Relaxed structures from a DFT study of these cases:
- a Ge dangling bond (backed by three Ge) with added F near the interface of nitrided GeO2 on Ge(001)
- a Ge dangling bond (backed by three Ge) near the interface of nitrided GeO2 on Ge(001)

They can include metastable forms and reference structures, such as a clean host or a free molecule. Learned potentials proposed many of the starting structures, and made any amorphous part.

A periodic cell (FGe125H4N8O56, charge +1), relaxed in r2SCAN:
194
Lattice="11.3532 0 0 0 11.3532 0 0.4159 -0.037 28.0251" pbc="T T T"
O 5.541 0.076 0.151
O 5.694 5.469 0.156
O 0.158 6.22 0.187
Ge 4.532 10.076 0.738
Ge 1.211 0.969 0.845
Ge 6.966 6.577 0.762
Ge 10.679 10.624 0.918
Ge 9.583 3.609 1.01
Ge 4.489 4.416 0.955
Ge 1.541 7.087 0.98
Ge 7.731 1.977 1.155
Ge 5.896 8.478 2.031
Ge 0.179 2.762 2.193
Ge 8.651 5.559 2.213
Ge 0.212 8.713 2.195
Ge 2.976 11.292 2.222
Ge 8.823 0.122 2.258
Ge 5.826 2.866 2.338
Ge 2.982 5.69 2.351
Ge 10.109 7.134 3.486
Ge 7.328 9.947 3.458
Ge 4.4 1.374 3.641
Ge 1.587 4.186 3.635
Ge 4.468 7.161 3.638
Ge 10.162 1.453 3.794
Ge 7.238 4.287 3.77
Ge 1.636 9.929 3.756
Ge 8.741 8.605 4.911
Ge 0.178 5.691 4.962
Ge 5.875 11.289 4.99
Ge 0.226 0.02 5.15
Ge 3.006 2.8 5.089
Ge 8.665 2.849 5.144
Ge 5.861 5.744 5.123
Ge 3.06 8.506 5.119
Ge 7.306 7.294 6.361
Ge 7.264 1.347 6.487
Ge 4.423 4.26 6.5
Ge 10.172 4.254 6.452
Ge 1.611 7.043 6.466
Ge 4.478 9.918 6.519
Ge 10.134 9.924 6.483
Ge 1.615 1.417 6.572
Ge 9.013 6.057 7.574
Ge 5.727 2.678 7.875
Ge 2.995 5.635 7.941
Ge 0.226 8.504 7.878
Ge 3.006 11.291 7.93
Ge 8.689 11.31 7.92
Ge 0.177 2.845 7.96
Ge 5.879 8.503 7.963
F 7.538 5.256 8.483
Ge 1.622 9.864 9.342
Ge 4.359 1.323 9.366
Ge 10.096 1.391 9.356
Ge 1.594 4.228 9.39
Ge 4.433 7.038 9.374
Ge 10.194 7.158 9.372
Ge 7.28 9.926 9.371
Ge 6.878 3.891 9.638
Ge 0.172 11.264 10.735
Ge 2.98 2.762 10.792
Ge 8.687 2.82 10.814
Ge 0.181 5.67 10.775
Ge 3.013 8.461 10.824
Ge 8.67 8.477 10.767
Ge 5.832 11.324 10.767
Ge 5.712 5.592 10.926
Ge 1.584 1.295 12.179
Ge 7.16 1.444 12.198
Ge 10.059 4.331 12.196
Ge 7.273 7.035 12.198
Ge 4.466 9.901 12.224
Ge 10.102 9.867 12.189
Ge 4.315 4.157 12.305
Ge 1.557 7.047 12.269
Ge 11.442 2.76 13.433
Ge 8.64 0.017 13.464
Ge 5.881 8.452 13.631
Ge 2.945 5.572 13.687
Ge 8.677 5.739 13.724
Ge 11.456 8.444 13.702
Ge 3.06 11.303 13.666
Ge 5.74 2.777 13.753
Ge 10.014 1.425 14.876
Ge 1.439 4.066 14.915
Ge 7.314 9.999 14.937
Ge 7.261 4.22 15.033
Ge 4.434 7.022 15.023
Ge 1.62 9.864 15.018
Ge 4.349 1.339 15.285
Ge 9.97 7.201 15.324
Ge 11.538 0.07 16.176
Ge 0.289 5.676 16.302
Ge 8.704 2.829 16.369
Ge 5.999 5.776 16.428
Ge 2.735 8.11 16.381
Ge 2.486 2.527 16.536
Ge 9.019 9.259 16.535
Ge 5.94 11.242 16.535
O 1.687 6.711 16.552
O 7.193 7.027 16.914
N 1.182 1.315 17.216
H 9.651 3.661 17.226
N 10.428 10.301 17.201
O 4.909 10.123 17.46
Ge 7.211 1.567 17.808
O 11.496 4.763 17.844
O 5.676 2.46 18.038
N 2.937 3.613 18.012
O 5.371 5.247 17.995
O 3.141 8.191 18.092
N 8.037 9.386 18.129
Ge 7.291 7.766 18.523
Ge 4.674 3.765 18.612
Ge 4.511 9.003 18.756
Ge 11.08 9.604 18.797
O 1.355 10.238 18.814
Ge 1.515 0.636 18.868
Ge 1.541 4.441 18.883
O 11.202 7.861 18.853
O 5.711 7.834 19.22
O 3.181 0.947 19.275
N 8.182 1.12 19.35
O 8.379 6.832 19.477
Ge 8.407 10.609 19.514
O 1.884 5.985 19.615
O 8.524 4.013 19.821
O 10.009 10.158 20.079
O 0.384 0.939 20.158
Ge 0.476 6.87 20.169
O 1.007 3.555 20.277
O 4.112 9.711 20.286
O 4.8 3.789 20.357
Ge 3.889 0.028 20.596
Ge 8.855 5.579 20.564
O 7.171 10.104 20.624
Ge 8.438 2.445 20.659
O 5.383 0.882 20.834
O 10.568 5.83 20.823
Ge 11.616 2.314 21.218
Ge 5.378 2.531 21.438
O 1.117 7.886 21.424
O 9.913 2.404 21.625
O 7.087 2.683 21.798
O 2.859 0.118 21.986
O 7.983 5.683 22.085
Ge 7.289 9.991 22.362
O 8.222 8.506 22.538
O 1.198 2.246 22.712
O 4.194 2.589 22.75
O 5.709 7.352 22.93
Ge 2.784 1.547 22.998
Ge 7.438 7.042 23.038
H 5.92 10.041 22.991
O 8.343 11.285 22.96
Ge 1.502 7.457 23.066
O 1.637 5.681 23.253
O 3.055 8.145 23.503
O 11.535 8.277 23.892
Ge 4.482 7.363 24.168
O 2.999 0.892 24.598
O 4.195 5.676 24.565
Ge 8.608 0.045 24.69
Ge 2.528 5.164 24.708
O 7.716 6.868 24.735
O 9.425 1.55 25.07
O 2.616 3.49 25.219
H 7.173 4.089 25.225
Ge 11.079 9.376 25.167
O 9.404 9.9 25.177
O 0.476 10.97 25.164
O 6.974 -0.007 25.394
N 8.129 4.205 25.54
O 10.361 5.884 25.647
O 4.927 8.239 25.629
Ge 2.047 0.031 25.788
O 1.813 6.293 25.83
Ge 8.616 5.902 25.853
O 5.056 1.96 26.152
O 2.608 9.78 26.164
Ge 8.923 2.759 26.262
Ge 3.438 2.579 26.53
Ge 11.623 6.66 26.545
O 11.345 8.398 26.609
Ge 6.375 0.954 26.738
Ge 3.907 8.871 26.918
N 2.26 1.262 27.125
O 10.247 3.404 27.246
O 8.369 6.805 27.346
N 7.784 1.878 27.375
H 10.505 10.343 27.567
O 3.704 3.74 27.824
O 3.18 7.545 27.824

A periodic cell (FGe125H4N8O56, net moment 1 μB), relaxed in r2SCAN:
194
Lattice="11.3532 0 0 0 11.3532 0 0.4159 -0.037 28.0251" pbc="T T T"
O 5.534 0.059 0.145
O 5.7 5.402 0.119
O 0.17 6.18 0.183
Ge 6.963 6.509 0.745
Ge 4.536 10.055 0.746
Ge 1.236 0.948 0.823
Ge 10.703 10.601 0.909
Ge 9.59 3.578 1.029
Ge 4.488 4.385 0.957
Ge 1.537 7.061 0.999
Ge 7.748 1.925 1.176
Ge 5.893 8.404 1.98
Ge 0.23 2.755 2.157
Ge 8.636 5.522 2.235
Ge 0.191 8.682 2.203
Ge 2.985 11.278 2.229
Ge 8.841 0.049 2.267
Ge 5.831 2.832 2.33
Ge 2.981 5.662 2.366
Ge 7.381 9.761 3.418
Ge 10.111 7.082 3.516
Ge 4.436 1.343 3.648
Ge 4.469 7.15 3.637
Ge 10.231 1.424 3.74
Ge 1.591 4.16 3.67
Ge 1.638 9.906 3.749
Ge 7.212 4.25 3.793
Ge 5.907 11.116 4.847
Ge 0.157 5.651 5.003
Ge 8.717 8.453 5.011
Ge 3.01 2.759 5.106
Ge 8.773 2.859 5.082
Ge 5.839 5.739 5.141
Ge 3.058 8.502 5.128
Ge 0.233 11.341 5.156
Ge 7.607 1.002 6.119
Ge 10.121 4.292 6.537
Ge 4.284 4.373 6.493
Ge 1.557 7.076 6.471
Ge 7.277 7.147 6.526
Ge 4.492 9.934 6.512
Ge 10.134 9.874 6.484
Ge 1.597 1.416 6.585
F 6.176 1.926 6.981
Ge 3.035 -0.009 7.932
Ge 8.687 5.72 7.918
Ge 0.181 8.484 7.916
Ge 0.155 2.849 7.955
Ge 2.911 5.723 7.982
Ge 5.838 8.51 7.966
Ge 8.746 11.269 7.961
Ge 5.464 3.178 8.243
Ge 1.614 9.898 9.346
Ge 10.084 1.438 9.388
Ge 1.539 4.258 9.411
Ge 7.272 4.344 9.374
Ge 4.395 7.104 9.407
Ge 10.096 7.119 9.366
Ge 7.239 9.942 9.376
Ge 4.305 1.416 9.466
Ge 0.165 11.3 10.744
Ge 5.829 0.029 10.786
Ge 8.615 2.885 10.785
Ge 5.82 5.684 10.83
Ge 11.49 5.709 10.8
Ge 8.663 8.522 10.785
Ge 2.908 2.823 10.869
Ge 2.984 8.511 10.854
Ge 1.539 1.328 12.231
Ge 7.166 1.5 12.199
Ge 4.4 4.224 12.228
Ge 10.024 4.343 12.2
Ge 7.259 7.111 12.229
Ge 10.108 9.906 12.201
Ge 4.451 9.951 12.238
Ge 1.546 7.075 12.28
Ge 8.644 0.067 13.46
Ge 11.41 2.803 13.467
Ge 2.995 5.608 13.639
Ge 3.045 -0.012 13.687
Ge 5.727 2.809 13.739
Ge 8.662 5.773 13.724
Ge 5.869 8.514 13.655
Ge 11.439 8.459 13.714
Ge 9.995 1.464 14.905
Ge 1.481 4.1 14.89
Ge 7.324 10.05 14.944
Ge 7.242 4.251 15.025
Ge 4.425 7.066 15.029
Ge 1.602 9.889 15.025
Ge 4.346 1.377 15.293
Ge 9.962 7.216 15.338
Ge 11.524 0.099 16.183
Ge 0.301 5.691 16.282
Ge 8.678 2.873 16.382
Ge 5.984 5.801 16.426
Ge 2.719 8.136 16.388
Ge 2.484 2.55 16.536
Ge 9.02 9.281 16.543
Ge 5.939 11.278 16.534
O 1.673 6.743 16.595
O 7.19 7.04 16.923
N 1.175 1.342 17.223
H 9.619 3.711 17.238
N 10.42 10.334 17.222
O 4.922 10.155 17.476
Ge 7.204 1.593 17.817
O 11.498 4.766 17.823
N 2.931 3.628 18.023
O 5.366 5.264 17.999
O 5.669 2.469 18.1
O 3.143 8.221 18.098
N 8.036 9.404 18.141
Ge 7.29 7.784 18.526
Ge 4.664 3.79 18.623
Ge 4.517 9.025 18.756
Ge 11.076 9.632 18.808
O 1.354 10.259 18.832
Ge 1.515 0.658 18.867
Ge 1.53 4.457 18.876
O 11.194 7.888 18.868
O 5.711 7.852 19.227
O 3.184 0.966 19.268
N 8.181 1.136 19.357
O 8.371 6.851 19.491
Ge 8.405 10.626 19.52
O 1.878 6.001 19.608
O 8.533 4.026 19.822
O 10.006 10.18 20.095
O 0.388 0.963 20.163
Ge 0.479 6.891 20.169
O 0.985 3.589 20.282
O 4.12 9.73 20.291
O 4.782 3.82 20.373
Ge 3.89 0.047 20.588
Ge 8.86 5.593 20.564
O 7.175 10.12 20.639
Ge 8.437 2.459 20.661
O 5.38 0.901 20.844
O 10.569 5.855 20.829
Ge 11.613 2.337 21.221
Ge 5.372 2.554 21.436
O 1.135 7.89 21.43
O 9.91 2.418 21.634
O 7.083 2.705 21.797
O 2.843 0.141 21.966
O 7.992 5.682 22.089
Ge 7.3 9.992 22.372
O 8.23 8.504 22.548
O 1.198 2.268 22.715
O 4.192 2.602 22.753
O 5.723 7.35 22.942
Ge 2.781 1.559 22.992
Ge 7.451 7.038 23.046
H 5.934 10.04 23.008
O 8.361 11.277 22.976
Ge 1.517 7.442 23.066
O 1.653 5.665 23.241
O 3.069 8.127 23.508
O 11.546 8.252 23.894
Ge 4.494 7.346 24.178
O 3.012 0.868 24.574
O 4.21 5.653 24.551
Ge 8.629 0.018 24.707
Ge 2.543 5.141 24.695
O 7.737 6.843 24.739
O 9.455 1.514 25.098
O 2.633 3.466 25.202
H 7.201 4.052 25.192
Ge 11.098 9.348 25.174
O 9.42 9.867 25.181
O 0.492 10.944 25.155
O 6.995 -0.033 25.407
N 8.155 4.165 25.51
O 10.385 5.86 25.629
O 4.936 8.203 25.647
Ge 2.068 0.006 25.77
Ge 8.641 5.859 25.842
O 1.83 6.265 25.822
O 5.08 1.946 26.13
O 2.628 9.752 26.133
Ge 8.933 2.732 26.275
Ge 3.46 2.556 26.516
Ge 11.642 6.626 26.546
O 11.366 8.366 26.612
Ge 6.388 0.936 26.742
Ge 3.908 8.85 26.93
N 2.292 1.235 27.102
O 10.242 3.399 27.257
O 8.396 6.736 27.347
N 7.791 1.859 27.39
H 10.526 10.33 27.555
O 3.709 3.71 27.816
O 3.163 7.53 27.828

A periodic cell (FGe125H4N8O56, charge +1), relaxed in r2SCAN:
194
Lattice="11.3532 0 0 0 11.3532 0 0.4159 -0.037 28.0251" pbc="T T T"
O 5.52 0.053 0.149
O 5.656 5.466 0.166
O 0.131 6.199 0.191
Ge 4.519 10.056 0.75
Ge 1.19 0.946 0.843
Ge 6.944 6.555 0.77
Ge 10.651 10.595 0.929
Ge 9.561 3.573 1.027
Ge 4.46 4.401 0.963
Ge 1.506 7.065 0.995
Ge 7.711 1.93 1.173
Ge 5.883 8.461 2.051
Ge 0.169 2.74 2.2
Ge 8.627 5.53 2.225
Ge 0.169 8.685 2.226
Ge 2.957 11.273 2.226
Ge 8.798 0.065 2.303
Ge 5.808 2.85 2.346
Ge 2.947 5.671 2.375
Ge 10.068 7.101 3.517
Ge 7.319 9.868 3.525
Ge 4.377 1.361 3.632
Ge 4.438 7.158 3.632
Ge 1.537 4.176 3.657
Ge 10.155 1.431 3.791
Ge 7.214 4.27 3.781
Ge 1.616 9.913 3.754
Ge 0.119 5.665 5.019
Ge 8.692 8.484 5.032
Ge 5.87 11.288 4.992
Ge 2.977 2.788 5.088
Ge 5.804 5.731 5.126
Ge 3.038 8.502 5.139
Ge 8.677 2.838 5.151
Ge 0.195 11.332 5.169
Ge 7.253 1.359 6.461
Ge 4.395 4.24 6.48
Ge 10.089 4.28 6.523
Ge 1.579 7.04 6.471
Ge 7.263 7.126 6.498
Ge 4.469 9.931 6.508
Ge 10.09 9.898 6.498
Ge 1.593 1.403 6.553
Ge 5.836 2.804 7.895
Ge 2.988 5.644 7.938
Ge 8.677 5.715 7.934
Ge 0.175 8.475 7.901
Ge 3.022 11.329 7.944
Ge 8.672 11.335 7.946
Ge 0.174 2.848 7.955
Ge 5.853 8.505 7.971
Ge 4.411 1.408 9.329
Ge 7.235 4.286 9.283
Ge 10.119 7.094 9.343
Ge 1.615 9.867 9.325
F 7.303 1.428 9.388
Ge 10.117 1.413 9.358
Ge 1.582 4.248 9.375
Ge 4.405 7.073 9.362
Ge 7.277 9.91 9.364
Ge 8.594 2.843 10.733
Ge 0.205 11.3 10.74
Ge 5.865 0.025 10.756
Ge 3.001 2.798 10.778
Ge 0.16 5.677 10.79
Ge 5.851 5.655 10.786
Ge 3.007 8.488 10.842
Ge 8.694 8.491 10.78
Ge 10.023 4.309 12.148
Ge 1.617 1.335 12.173
Ge 7.173 1.487 12.21
Ge 4.445 4.192 12.184
Ge 1.568 7.051 12.239
Ge 7.283 7.078 12.195
Ge 4.487 9.934 12.191
Ge 10.124 9.907 12.173
Ge 11.462 2.804 13.438
Ge 8.669 0.052 13.487
Ge 3.029 5.585 13.616
Ge 5.882 8.484 13.642
Ge 8.696 5.752 13.709
Ge 11.476 8.459 13.699
Ge 3.082 11.322 13.666
Ge 5.764 2.81 13.764
Ge 10.041 1.47 14.886
Ge 1.529 4.088 14.872
Ge 7.33 10.019 14.932
Ge 7.282 4.253 15.032
Ge 4.452 7.03 15.009
Ge 1.638 9.887 15.001
Ge 4.375 1.358 15.27
Ge 9.987 7.209 15.292
Ge 11.561 0.094 16.191
Ge 0.334 5.685 16.273
Ge 8.721 2.867 16.386
Ge 6.018 5.802 16.447
Ge 2.756 8.135 16.386
Ge 2.519 2.544 16.547
Ge 5.971 11.266 16.547
O 1.654 6.79 16.588
Ge 9.043 9.282 16.554
O 7.188 7.076 16.92
N 1.22 1.327 17.222
H 9.657 3.705 17.249
N 10.456 10.32 17.212
O 4.944 10.152 17.481
Ge 7.236 1.592 17.823
O 11.535 4.752 17.801
N 2.964 3.633 18.022
O 5.401 5.267 18.017
O 5.697 2.476 18.063
O 3.183 8.206 18.09
N 8.067 9.407 18.149
Ge 7.311 7.792 18.538
Ge 4.698 3.784 18.631
Ge 4.54 9.027 18.769
Ge 11.098 9.629 18.818
O 1.376 10.255 18.826
Ge 1.541 0.654 18.881
Ge 1.556 4.456 18.879
O 11.204 7.886 18.873
O 5.736 7.861 19.247
O 3.206 0.967 19.285
N 8.2 1.137 19.366
O 8.397 6.83 19.461
Ge 8.424 10.63 19.535
O 1.884 6.005 19.605
O 8.539 4.021 19.83
O 10.029 10.187 20.1
O 0.403 0.96 20.163
Ge 0.481 6.886 20.179
O 1.001 3.578 20.269
O 4.121 9.729 20.296
O 4.813 3.803 20.377
Ge 3.907 0.047 20.609
Ge 8.863 5.591 20.569
O 7.181 10.115 20.631
Ge 8.453 2.459 20.676
O 10.575 5.843 20.829
O 5.402 0.896 20.854
Ge 11.631 2.334 21.224
O 1.132 7.891 21.435
Ge 5.394 2.545 21.458
O 9.93 2.416 21.639
O 7.104 2.698 21.816
O 2.864 0.139 21.989
O 7.977 5.69 22.081
Ge 7.282 9.993 22.37
O 8.208 8.504 22.545
O 1.217 2.274 22.714
O 4.211 2.597 22.77
O 5.697 7.346 22.944
Ge 2.794 1.56 23.012
Ge 7.426 7.04 23.046
H 5.909 10.041 22.988
O 8.339 11.282 22.969
Ge 1.498 7.449 23.079
O 1.631 5.671 23.252
O 3.048 8.135 23.525
O 11.52 8.261 23.894
Ge 4.473 7.348 24.186
O 2.996 0.881 24.602
O 4.184 5.658 24.569
Ge 8.6 0.034 24.701
Ge 2.516 5.146 24.709
O 7.707 6.851 24.74
O 9.416 1.538 25.084
O 2.607 3.47 25.212
Ge 11.069 9.36 25.172
O 9.393 9.886 25.182
O 0.469 10.953 25.162
H 7.144 4.071 25.258
O 6.962 -0.02 25.395
N 8.104 4.186 25.561
O 10.342 5.866 25.652
O 4.916 8.209 25.654
Ge 2.039 0.016 25.788
O 1.795 6.267 25.833
Ge 8.598 5.883 25.863
O 5.045 1.951 26.162
O 2.607 9.767 26.157
Ge 8.905 2.74 26.279
Ge 3.423 2.563 26.534
Ge 11.607 6.639 26.549
O 11.336 8.379 26.611
Ge 6.359 0.934 26.743
Ge 3.889 8.852 26.935
N 2.243 1.246 27.125
O 10.226 3.386 27.262
N 7.771 1.848 27.389
O 8.344 6.789 27.352
H 10.472 10.314 27.579
O 3.681 3.73 27.823
O 3.131 7.539 27.833

A periodic cell (FGe125H4N8O56, charge -1), relaxed in r2SCAN:
194
Lattice="11.3532 0 0 0 11.3532 0 0.4159 -0.037 28.0251" pbc="T T T"
O 5.482 0.057 0.128
O 5.677 5.411 0.155
O 0.139 6.193 0.196
Ge 6.936 6.528 0.78
Ge 4.504 10.055 0.77
Ge 1.192 0.949 0.85
Ge 10.662 10.606 0.943
Ge 9.527 3.57 1.034
Ge 4.458 4.388 0.982
Ge 1.509 7.077 1.01
Ge 7.691 1.922 1.184
Ge 5.878 8.431 2.014
Ge 0.134 2.74 2.171
Ge 0.167 8.69 2.236
Ge 2.953 11.283 2.246
Ge 8.803 0.066 2.302
Ge 8.611 5.524 2.252
Ge 5.789 2.832 2.366
Ge 2.947 5.678 2.374
Ge 10.069 7.102 3.544
Ge 7.327 9.82 3.474
Ge 1.486 4.182 3.61
Ge 4.451 7.159 3.646
Ge 4.376 1.348 3.687
Ge 10.151 1.444 3.805
Ge 7.2 4.255 3.81
Ge 1.61 9.914 3.777
Ge 5.901 11.214 4.942
Ge 2.901 2.805 5.035
Ge 0.125 5.665 5.008
Ge 8.673 8.476 5.027
Ge 5.8 5.721 5.14
Ge 3.043 8.497 5.14
Ge 8.662 2.831 5.172
Ge 0.188 11.345 5.176
Ge 7.282 1.268 6.435
Ge 4.318 4.252 6.434
Ge 10.094 4.287 6.531
Ge 1.588 7.037 6.488
Ge 7.26 7.126 6.532
Ge 4.457 9.948 6.516
Ge 10.103 9.883 6.51
Ge 1.6 1.399 6.575
Ge 5.136 2.092 7.181
Ge 0.166 2.852 7.947
Ge 2.991 5.644 7.936
Ge 8.801 5.822 7.925
Ge 0.204 8.488 7.891
Ge 8.697 11.312 7.922
Ge 5.848 8.529 7.961
Ge 3.016 11.314 7.973
F 6.598 3.678 8.241
Ge 1.602 9.866 9.334
Ge 4.422 1.381 9.371
Ge 10.092 1.417 9.363
Ge 1.589 4.242 9.383
Ge 4.417 7.08 9.369
Ge 10.188 7.166 9.375
Ge 7.285 9.933 9.371
Ge 7.516 4.544 9.516
Ge 0.183 11.293 10.728
Ge 5.846 -0.01 10.764
Ge 3.015 2.796 10.769
Ge 8.684 2.867 10.805
Ge 0.191 5.691 10.783
Ge 5.846 5.71 10.837
Ge 3 8.483 10.824
Ge 8.706 8.522 10.78
Ge 1.615 1.334 12.161
Ge 7.184 1.477 12.169
Ge 4.437 4.205 12.193
Ge 10.092 4.33 12.206
Ge 7.299 7.121 12.229
Ge 4.486 9.918 12.218
Ge 10.131 9.915 12.198
Ge 1.585 7.057 12.268
Ge 11.488 2.786 13.444
Ge 8.67 0.072 13.456
Ge 3.044 5.59 13.619
Ge 3.079 11.328 13.644
Ge 5.771 2.808 13.715
Ge 8.702 5.766 13.707
Ge 5.902 8.503 13.658
Ge 11.48 8.462 13.694
Ge 10.045 1.466 14.885
Ge 1.536 4.091 14.88
Ge 7.353 10.047 14.937
Ge 7.282 4.246 15.011
Ge 4.467 7.042 15.025
Ge 1.644 9.889 15.005
Ge 4.38 1.366 15.253
Ge 10.001 7.21 15.31
Ge 11.56 0.089 16.168
Ge 0.343 5.687 16.256
Ge 8.723 2.874 16.367
Ge 6.023 5.785 16.427
Ge 2.756 8.129 16.363
Ge 2.529 2.545 16.526
Ge 9.053 9.271 16.527
Ge 5.975 11.287 16.517
O 1.691 6.756 16.608
O 7.235 7.019 16.927
N 1.216 1.333 17.209
H 9.65 3.719 17.232
N 10.454 10.324 17.209
O 4.949 10.198 17.493
Ge 7.24 1.597 17.798
O 11.533 4.763 17.8
N 2.967 3.627 18.019
O 5.417 5.25 18.01
O 5.699 2.455 18.113
O 3.176 8.234 18.074
N 8.07 9.396 18.129
Ge 7.319 7.783 18.519
Ge 4.698 3.781 18.626
Ge 4.544 9.038 18.741
Ge 11.101 9.626 18.8
O 1.379 10.253 18.837
Ge 1.538 0.654 18.857
Ge 1.56 4.459 18.86
O 11.206 7.881 18.87
O 5.733 7.859 19.206
O 3.199 0.97 19.284
N 8.204 1.133 19.347
O 8.381 6.863 19.517
Ge 8.429 10.623 19.506
O 1.892 6 19.609
O 8.534 4.03 19.827
O 0.399 0.965 20.142
O 10.029 10.179 20.085
Ge 0.487 6.882 20.171
O 0.999 3.589 20.26
O 4.135 9.722 20.285
O 4.8 3.807 20.379
Ge 3.901 0.037 20.593
Ge 8.864 5.593 20.577
O 7.193 10.115 20.618
Ge 8.449 2.455 20.653
O 10.577 5.843 20.83
O 5.394 0.884 20.857
Ge 11.628 2.337 21.2
Ge 5.386 2.539 21.442
O 1.132 7.884 21.434
O 9.926 2.419 21.62
O 7.099 2.692 21.795
O 2.856 0.126 21.973
O 7.994 5.681 22.101
Ge 7.289 9.99 22.354
O 8.209 8.498 22.542
O 1.211 2.268 22.694
O 4.202 2.586 22.757
Ge 2.786 1.548 22.995
O 5.705 7.332 22.958
H 5.913 10.032 22.968
O 8.339 11.277 22.968
Ge 7.436 7.034 23.058
Ge 1.501 7.444 23.078
O 1.637 5.665 23.241
O 3.057 8.124 23.512
O 11.529 8.271 23.887
Ge 4.475 7.343 24.198
O 2.982 0.867 24.58
O 4.181 5.652 24.57
Ge 8.593 0.027 24.703
Ge 2.512 5.138 24.706
O 7.727 6.859 24.75
O 9.405 1.531 25.087
O 2.602 3.464 25.209
Ge 11.07 9.357 25.176
O 9.392 9.877 25.172
O 0.463 10.952 25.168
H 7.126 4.074 25.273
O 6.955 -0.028 25.39
N 8.1 4.177 25.529
O 10.346 5.861 25.65
O 4.914 8.205 25.662
Ge 2.041 0.013 25.786
O 1.781 6.266 25.811
Ge 8.603 5.867 25.872
O 5.04 1.95 26.124
O 2.618 9.761 26.115
Ge 8.884 2.735 26.284
Ge 3.426 2.561 26.536
Ge 11.606 6.629 26.562
O 11.332 8.37 26.608
Ge 6.345 0.933 26.735
Ge 3.881 8.858 26.945
N 2.255 1.239 27.118
O 10.197 3.395 27.258
N 7.75 1.846 27.388
O 8.352 6.758 27.363
H 10.496 10.316 27.587
O 3.687 3.728 27.816
O 3.093 7.537 27.795
